Relaxed crystal structures

InTaO3 (C2/m), relaxed in r2SCAN:
{"group": "C2/m", "cell": {"a": 9.548, "b": 8.367, "c": 8.643, "beta": 100.04}, "sites": [["In", "4g", 0, 0.2198, 0], ["In", "4i", 0.2623, 0, 0.7555], ["Ta", "4h", 0, 0.2975, 0.5], ["Ta", "4i", 0.233, 0, 0.3143], ["O", "4i", 0.125, 0, 0.1135], ["O", "4i", 0.3793, 0, 0.5507], ["O", "8j", 0.1166, 0.1585, 0.41], ["O", "8j", 0.132, 0.3294, 0.7024]]}

GaNbO3 (C2/m), relaxed in r2SCAN:
{"group": "C2/m", "cell": {"a": 9.544, "b": 8.449, "c": 8.625, "beta": 101.04}, "sites": [["Ga", "4g", 0, 0.191, 0], ["Ga", "4i", 0.2922, 0, 0.7406], ["Nb", "4h", 0, 0.2914, 0.5], ["Nb", "4i", 0.2334, 0, 0.3127], ["O", "4i", 0.1153, 0, 0.1121], ["O", "4i", 0.3798, 0, 0.5563], ["O", "8j", 0.1157, 0.1576, 0.4115], ["O", "8j", 0.1351, 0.3331, 0.7011]]}

GaTaO3 (C2/m), relaxed in r2SCAN:
{"group": "C2/m", "cell": {"a": 9.537, "b": 8.453, "c": 8.674, "beta": 101.62}, "sites": [["Ga", "4g", 0, 0.1903, 0], ["Ga", "4i", 0.2969, 0, 0.7452], ["Ta", "4h", 0, 0.2936, 0.5], ["Ta", "4i", 0.2291, 0, 0.3164], ["O", "4i", 0.1143, 0, 0.113], ["O", "4i", 0.3807, 0, 0.5567], ["O", "8j", 0.1147, 0.1573, 0.411], ["O", "8j", 0.1365, 0.3336, 0.6987]]}

InNbO3 (C2/m), relaxed in r2SCAN:
{"group": "C2/m", "cell": {"a": 9.552, "b": 8.356, "c": 8.615, "beta": 99.53}, "sites": [["In", "4g", 0, 0.2218, 0], ["In", "4i", 0.2579, 0, 0.7492], ["Nb", "4h", 0, 0.2957, 0.5], ["Nb", "4i", 0.2369, 0, 0.3106], ["O", "4i", 0.1259, 0, 0.1134], ["O", "4i", 0.3788, 0, 0.55], ["O", "8j", 0.1176, 0.1587, 0.4109], ["O", "8j", 0.1309, 0.3286, 0.705]]}

AlTaO3 (C2/m), relaxed in r2SCAN:
{"group": "C2/m", "cell": {"a": 9.615, "b": 8.529, "c": 8.535, "beta": 102.8}, "sites": [["Al", "4g", 0, 0.1725, 0], ["Al", "4i", 0.3296, 0, 0.7629], ["Ta", "4h", 0, 0.2917, 0.5], ["Ta", "4i", 0.2277, 0, 0.3231], ["O", "4i", 0.1047, 0, 0.1122], ["O", "4i", 0.3823, 0, 0.5673], ["O", "8j", 0.1134, 0.1574, 0.4115], ["O", "8j", 0.1395, 0.3384, 0.6977]]}

RbNbO3 (C2/m), relaxed in r2SCAN:
{"group": "C2/m", "cell": {"a": 9.637, "b": 8.525, "c": 8.147, "beta": 95.29}, "sites": [["Rb", "4g", 0, 0.2667, 0], ["Rb", "4i", 0.1614, 0, 0.7348], ["Nb", "4h", 0, 0.3108, 0.5], ["Nb", "4i", 0.2398, 0, 0.301], ["O", "4i", 0.1676, 0, 0.0892], ["O", "4i", 0.378, 0, 0.5522], ["O", "8j", 0.1121, 0.1607, 0.3963], ["O", "8j", 0.1213, 0.3327, 0.7128]]}
